Relaxed point defects in NbNi2 (Immm)

Each is one defect in a periodic cell, named by the atoms that it adds and removes. Nearby atoms may have rearranged, and its site needn't be the most stable one. Unless it was free, the lattice is the bulk crystal's, which may come from another functional.

One Nb vacancy (Nb18Ni38), relaxed in r2SCAN:
56
Lattice="6.9372 5.2774 3.9413 5.5498 0 -7.8826 1.3874 8.7956 -3.9413" pbc="T T T"
Ni 6.959 8.779 -9.27
Ni 6.945 5.275 -9.216
Nb 5.577 3.589 -7.866
Nb 8.32 7.022 -7.877
Nb 5.518 7.054 -7.886
Nb 8.357 10.594 -7.874
Nb 11.086 10.56 -7.906
Ni 12.578 12.298 -6.551
Ni 6.886 1.817 -6.497
Ni 4.114 5.319 -6.53
Ni 9.811 5.298 -6.531
Ni 6.91 5.355 -6.505
Ni 6.979 8.732 -6.505
Ni 4.069 8.778 -6.529
Ni 9.725 8.77 -6.533
Ni 8.395 3.62 -5.272
Ni 2.644 7.02 -5.297
Ni 5.444 7.091 -5.255
Ni 11.199 7.061 -5.275
Ni 5.479 10.446 -5.267
Ni 8.328 10.531 -5.308
Ni 11.09 10.593 -5.318
Ni 5.552 3.6 -5.249
Ni 8.444 6.978 -5.249
Nb 6.892 8.749 -3.951
Nb 9.754 8.779 -3.953
Nb 9.645 12.333 -3.963
Nb 4.229 1.74 -3.919
Nb 4.12 5.294 -3.929
Nb 6.983 5.324 -3.932
Nb 10.037 5.277 -3.946
Nb 3.837 8.796 -3.937
Ni 2.785 3.48 -2.565
Ni 5.546 3.542 -2.574
Ni 8.396 3.627 -2.616
Ni 2.675 7.012 -2.608
Ni 8.431 6.982 -2.628
Ni 5.43 7.095 -2.634
Ni 11.231 7.053 -2.586
Ni 5.479 10.453 -2.611
Ni 8.322 10.473 -2.633
Ni 6.896 5.341 -1.377
Ni 9.805 5.295 -1.354
Ni 6.964 8.718 -1.378
Ni 4.063 8.775 -1.351
Ni 9.761 8.754 -1.353
Ni 6.989 12.256 -1.386
Ni 1.297 1.775 -1.332
Ni 4.149 5.303 -1.349
Nb 2.789 3.513 0.023
Nb 5.517 3.479 -0.009
Nb 8.357 7.019 0.003
Nb 5.554 7.051 -0.006
Nb 8.298 10.484 -0.016
Ni 6.929 8.798 1.333
Ni 6.915 5.294 1.387

One Ni vacancy (Nb19Ni37), relaxed in r2SCAN:
56
Lattice="6.9372 5.2774 3.9413 5.5498 0 -7.8826 1.3874 8.7956 -3.9413" pbc="T T T"
Nb 6.939 8.792 -11.771
Ni 6.944 5.294 -9.252
Nb 5.545 3.511 -7.882
Nb 5.591 7.09 -7.917
Nb 8.311 7.087 -7.916
Nb 8.307 10.505 -7.913
Nb 11.099 10.568 -7.873
Ni 6.933 5.301 -6.552
Ni 9.677 5.278 -6.551
Ni 6.942 1.718 -6.526
Ni 4.195 5.304 -6.536
Ni 4.17 8.799 -6.545
Ni 6.945 8.809 -6.503
Ni 9.731 8.803 -6.526
Ni 9.677 12.295 -6.547
Ni 12.477 12.343 -6.529
Ni 5.551 3.491 -5.313
Ni 8.301 3.517 -5.299
Ni 5.557 7.049 -5.302
Ni 8.326 7.038 -5.304
Ni 11.1 7.01 -5.288
Ni 2.78 7.059 -5.283
Ni 8.334 10.567 -5.29
Ni 11.111 10.564 -5.288
Nb 4.183 1.713 -3.981
Nb 6.917 5.277 -3.952
Nb 9.69 5.271 -3.952
Nb 4.163 5.276 -3.944
Nb 4.187 8.801 -3.944
Nb 6.959 8.805 -3.92
Nb 9.726 8.797 -3.937
Nb 9.737 12.313 -3.937
Ni 2.785 3.495 -2.601
Ni 5.552 3.495 -2.613
Ni 5.562 7.032 -2.583
Ni 8.315 7.036 -2.587
Ni 11.083 6.999 -2.588
Ni 2.803 7.07 -2.582
Ni 5.563 10.578 -2.585
Ni 8.335 10.578 -2.584
Ni 4.164 1.763 -1.36
Ni 4.156 5.262 -1.358
Ni 9.659 5.265 -1.367
Ni 4.224 8.805 -1.355
Ni 9.72 8.803 -1.358
Ni 1.377 1.735 -1.347
Ni 6.92 5.266 -1.342
Ni 6.952 8.801 -1.338
Ni 6.94 12.334 -1.347
Nb 2.746 3.514 -0.005
Nb 5.537 3.519 -0.007
Nb 5.53 7.028 0.008
Nb 8.339 7.035 0.002
Nb 8.34 10.567 0.007
Ni 6.935 5.269 1.373
Ni 6.946 8.789 1.351
